Relaxed structures: F-43m AlP(110) on R-3m KNdS2(10-11)

6 cells of AlP(110) on 4 of KNdS2(10-11), with [1-10] along [01-1-1]; the film is strained by +0.9% and −3.5% in the plane and +1.1% along its normal. The learned potential PET-MAD placed the film on the substrate, for up to three pairs of terminations. DFT then relaxed up to 6 Å on each side of the interface, with the rest of the substrate held and the rest of the film rigid, and the same atoms of each slab alone.

The interface (60 Al, 24 K, 24 Nd, 60 P and 48 S atoms), relaxed in r2SCAN+rVV10:
216
Lattice="-2.0861 7.388 0 -14.6024 -7.388 0 0 0 56" pbc="T T F"
K -12.557 -3.388 7.578
K -6.299 4 7.578
S -14.556 -1.229 8.346
S -6.211 -1.229 8.346
S -10.484 -1.319 8.408
S -4.226 6.069 8.408
Nd -14.624 -7.241 9.376
Nd -8.366 0.147 9.376
Nd -12.5 0.258 9.435
Nd -4.156 0.259 9.435
S -12.547 -5.289 10.205
S -6.289 2.099 10.205
S -10.4 2.041 10.269
S -2.056 2.041 10.269
K -10.398 -3.063 11.079
K -14.634 -3.045 11.054
K -6.29 -3.045 11.054
K -4.14 4.325 11.079
S -12.529 -0.776 12.038
S -8.332 -0.783 12.027
S -4.184 -0.776 12.038
S -2.074 6.605 12.027
Nd -14.606 1.043 12.936
Nd -10.424 1.026 12.943
Nd -6.262 1.043 12.936
Nd -2.08 1.026 12.943
S -14.602 -4.631 13.937
S -10.43 -4.631 13.937
S -8.344 2.757 13.937
S -4.172 2.757 13.937
K -12.516 -2.356 14.782
K -8.344 -2.356 14.782
K -6.258 5.032 14.782
K -2.086 5.032 14.782
S -14.602 -0.081 15.627
S -10.43 -0.081 15.627
S -6.258 -0.081 15.627
S -2.086 -0.081 15.627
Nd -14.602 -5.755 16.564
Nd -12.516 1.633 16.564
Nd -8.344 1.633 16.564
Nd -4.172 1.633 16.564
S -12.516 -4.042 17.502
S -8.344 -4.042 17.502
S -6.258 3.346 17.502
S -2.086 3.346 17.502
K -14.602 -1.767 18.347
K -10.43 -1.767 18.347
K -6.258 -1.767 18.347
K -4.172 5.621 18.347
S -14.602 -6.88 19.192
S -12.516 0.508 19.192
S -8.344 0.508 19.192
S -4.172 0.508 19.192
Nd -12.516 -5.167 20.129
Nd -10.43 2.221 20.129
Nd -6.258 2.221 20.129
Nd -2.086 2.221 20.129
S -14.602 -3.453 21.067
S -10.43 -3.453 21.067
S -8.344 3.935 21.067
S -4.172 3.935 21.067
K -12.516 -1.178 21.912
K -8.344 -1.178 21.912
K -4.172 -1.178 21.912
K -2.086 6.21 21.912
S -12.516 -6.291 22.756
S -10.43 1.097 22.756
S -6.258 1.097 22.756
S -2.086 1.097 22.756
Nd -14.643 -4.568 23.649
Nd -10.397 -4.618 23.677
Nd -8.347 2.798 23.796
Nd -4.182 2.812 23.774
S -12.43 -2.912 24.496
S -2.14 4.546 24.613
S -6.287 4.566 24.747
S -8.349 -2.968 24.9
K -14.693 -0.557 25.264
K -10.354 -0.642 25.39
K -6.274 -0.572 25.541
K -2.192 -0.479 25.571
S -14.798 -5.753 26.225
S -12.439 1.449 26.169
S -8.286 1.692 26.487
S -4.23 1.861 26.488
Nd -12.632 -4.297 26.923
Nd -1.864 3.677 27.284
Nd -6.095 3.684 27.429
S -14.247 -2.252 27.51
Nd -10.557 3.064 27.482
S -3.907 5.395 28.205
S -6.445 -2.638 28.526
K -11.929 -0.597 28.87
K -6.575 0.378 28.915
S -11.039 -3.802 29.021
P -13.527 -6.505 30.345
P -10.292 2.133 30.44
P -5.229 3.17 30.447
P -14.599 -3.005 30.51
P -9.226 -1.49 30.492
P -4.07 -0.461 30.483
Al -4.38 5.384 30.466
Al -12.612 -4.341 30.647
Al -7.405 -3.005 30.612
Al -3.563 1.67 31.035
Al -14.262 -0.819 31.079
Al -8.803 0.59 31.265
Al -14.676 -6.806 32.387
Al -11.602 1.857 32.439
P -2.973 5.748 32.404
Al -15.721 -3.133 32.546
P -6.082 -2.839 32.547
Al -10.497 -1.862 32.466
Al -5.206 -0.681 32.526
P -12.386 -0.373 32.471
Al -6.327 3.08 32.535
P -11.316 -4.039 32.578
P -1.916 2.069 32.596
P -7.032 0.868 32.681
P -13.428 -6.549 34.444
P -10.289 2.071 34.444
Al -4.199 5.532 34.446
Al -12.617 -4.35 34.514
Al -7.398 -3.113 34.497
P -14.436 -2.83 34.516
P -9.24 -1.611 34.48
Al -13.644 -0.628 34.499
P -3.981 -0.395 34.519
Al -3.225 1.807 34.537
P -5.027 3.344 34.495
Al -8.447 0.579 34.554
Al -14.68 -6.803 36.454
P -11.296 -4.07 36.453
Al -15.723 -3.109 36.454
P -6.08 -2.838 36.453
Al -10.508 -1.878 36.454
Al -5.293 -0.646 36.454
P -12.339 -0.376 36.453
P -7.123 0.856 36.453
Al -11.551 1.816 36.454
P -1.908 2.087 36.453
Al -6.336 3.048 36.454
P -2.951 5.781 36.453
P -13.382 -6.533 38.405
Al -12.594 -4.34 38.406
Al -7.379 -3.109 38.406
P -14.425 -2.839 38.405
P -9.21 -1.607 38.405
Al -13.637 -0.646 38.406
P -3.994 -0.376 38.405
Al -8.422 0.585 38.406
Al -3.207 1.816 38.406
P -10.253 2.087 38.405
P -5.037 3.318 38.405
Al -4.25 5.511 38.406
Al -14.68 -6.803 40.358
P -11.296 -4.07 40.357
Al -15.723 -3.109 40.358
P -6.08 -2.838 40.357
Al -10.508 -1.878 40.358
Al -5.293 -0.646 40.358
P -12.339 -0.376 40.357
P -7.123 0.856 40.357
Al -11.551 1.816 40.358
P -1.908 2.087 40.357
Al -6.336 3.048 40.358
P -2.951 5.781 40.357
P -13.382 -6.533 42.309
Al -12.594 -4.34 42.309
Al -7.379 -3.109 42.309
P -14.425 -2.839 42.309
P -9.21 -1.607 42.309
Al -13.637 -0.646 42.309
P -3.994 -0.376 42.309
Al -8.422 0.585 42.309
Al -3.207 1.816 42.309
P -10.253 2.087 42.309
P -5.037 3.318 42.309
Al -4.25 5.511 42.309
Al -14.697 -6.802 44.234
Al -15.741 -3.108 44.234
Al -10.525 -1.877 44.234
Al -5.31 -0.645 44.234
Al -11.568 1.817 44.234
Al -6.353 3.049 44.234
P -11.32 -4.072 44.277
P -6.105 -2.841 44.277
P -12.364 -0.378 44.277
P -7.148 0.853 44.277
P -1.933 2.084 44.277
P -2.976 5.779 44.277
P -13.382 -6.54 46.186
P -14.425 -2.846 46.186
P -9.209 -1.614 46.186
P -3.994 -0.383 46.186
P -10.252 2.08 46.186
P -5.037 3.311 46.186
Al -12.587 -4.35 46.29
Al -7.372 -3.118 46.29
Al -13.63 -0.656 46.29
Al -8.415 0.576 46.29
Al -3.2 1.807 46.29
Al -4.243 5.501 46.29
Al -10.906 -1.973 47.731
Al -5.691 -0.742 47.731
Al -0.476 0.489 47.731
Al -11.949 1.721 47.731
Al -6.734 2.952 47.731
Al -1.519 4.183 47.731
P -11.448 -4.111 48.347
P -6.233 -2.88 48.347
P -12.491 -0.417 48.347
P -7.276 0.814 48.347
P -2.061 2.046 48.347
P -3.104 5.739 48.347

The strained slab of F-43m AlP(110) alone (60 Al and 60 P atoms), relaxed in r2SCAN+rVV10:
120
Lattice="-2.0861 7.388 0 -14.6024 -7.388 0 0 0 32" pbc="T T F"
P -13.527 -6.549 7.013
P -14.571 -2.855 7.013
P -9.355 -1.624 7.014
P -4.14 -0.391 7.013
P -10.398 2.07 7.014
P -5.184 3.302 7.013
Al -12.972 -4.407 7.628
Al -7.756 -3.176 7.629
Al -14.014 -0.714 7.628
Al -8.799 0.518 7.629
Al -3.584 1.75 7.628
Al -4.627 5.443 7.628
Al -14.659 -6.784 9.076
Al -15.703 -3.09 9.075
Al -10.487 -1.859 9.076
Al -5.271 -0.627 9.075
Al -11.53 1.836 9.076
Al -6.315 3.067 9.075
P -11.284 -4.053 9.184
P -6.068 -2.821 9.185
P -12.327 -0.358 9.184
P -7.112 0.873 9.185
P -1.897 2.104 9.184
P -2.94 5.799 9.184
P -13.402 -6.515 11.096
Al -12.601 -4.316 11.141
Al -7.386 -3.085 11.141
P -14.446 -2.821 11.095
P -9.23 -1.589 11.096
Al -13.644 -0.623 11.141
P -4.015 -0.358 11.096
Al -8.429 0.609 11.141
Al -3.214 1.841 11.141
P -10.273 2.105 11.096
P -5.058 3.336 11.096
Al -4.257 5.535 11.141
Al -14.673 -6.78 13.074
P -11.289 -4.048 13.074
Al -15.716 -3.086 13.074
P -6.074 -2.816 13.074
Al -10.501 -1.855 13.074
Al -5.286 -0.624 13.074
P -12.332 -0.354 13.074
P -7.117 0.878 13.074
Al -11.544 1.839 13.074
P -1.902 2.109 13.074
Al -6.329 3.07 13.074
P -2.945 5.803 13.074
P -13.375 -6.51 15.026
Al -12.587 -4.318 15.026
Al -7.372 -3.086 15.026
P -14.418 -2.816 15.026
P -9.203 -1.585 15.026
Al -13.63 -0.624 15.026
P -3.988 -0.354 15.026
Al -8.415 0.608 15.026
Al -3.2 1.839 15.026
P -10.246 2.109 15.026
P -5.031 3.341 15.026
Al -4.243 5.533 15.026
Al -14.673 -6.78 16.978
P -11.289 -4.048 16.978
Al -15.716 -3.086 16.978
P -6.074 -2.816 16.978
Al -10.501 -1.855 16.978
Al -5.286 -0.624 16.978
P -12.332 -0.354 16.978
P -7.117 0.878 16.978
Al -11.544 1.839 16.978
P -1.902 2.109 16.978
Al -6.329 3.07 16.978
P -2.945 5.803 16.978
P -13.375 -6.51 18.93
Al -12.587 -4.318 18.93
Al -7.372 -3.086 18.93
P -14.418 -2.816 18.93
P -9.203 -1.585 18.93
Al -13.63 -0.624 18.93
P -3.988 -0.354 18.93
Al -8.415 0.608 18.93
Al -3.2 1.839 18.93
P -10.246 2.109 18.93
P -5.031 3.341 18.93
Al -4.243 5.533 18.93
Al -14.691 -6.779 20.854
P -11.314 -4.05 20.898
Al -15.734 -3.086 20.854
P -6.098 -2.818 20.898
Al -10.519 -1.854 20.854
Al -5.303 -0.623 20.854
P -12.357 -0.356 20.898
P -7.142 0.876 20.898
Al -11.562 1.84 20.854
P -1.926 2.107 20.898
Al -6.346 3.071 20.854
P -2.97 5.801 20.898
P -13.375 -6.517 22.807
P -14.418 -2.823 22.807
P -9.203 -1.592 22.807
P -3.987 -0.361 22.807
P -10.246 2.102 22.807
P -5.03 3.333 22.807
Al -12.581 -4.327 22.911
Al -7.365 -3.096 22.911
Al -13.624 -0.633 22.911
Al -8.409 0.598 22.911
Al -3.193 1.829 22.911
Al -4.236 5.524 22.911
Al -10.899 -1.951 24.352
Al -5.684 -0.72 24.352
Al -0.469 0.512 24.352
Al -11.942 1.743 24.352
Al -6.727 2.974 24.352
Al -1.512 4.206 24.352
P -11.441 -4.089 24.968
P -6.226 -2.857 24.968
P -12.485 -0.395 24.968
P -7.269 0.837 24.968
P -2.054 2.068 24.968
P -3.097 5.762 24.968
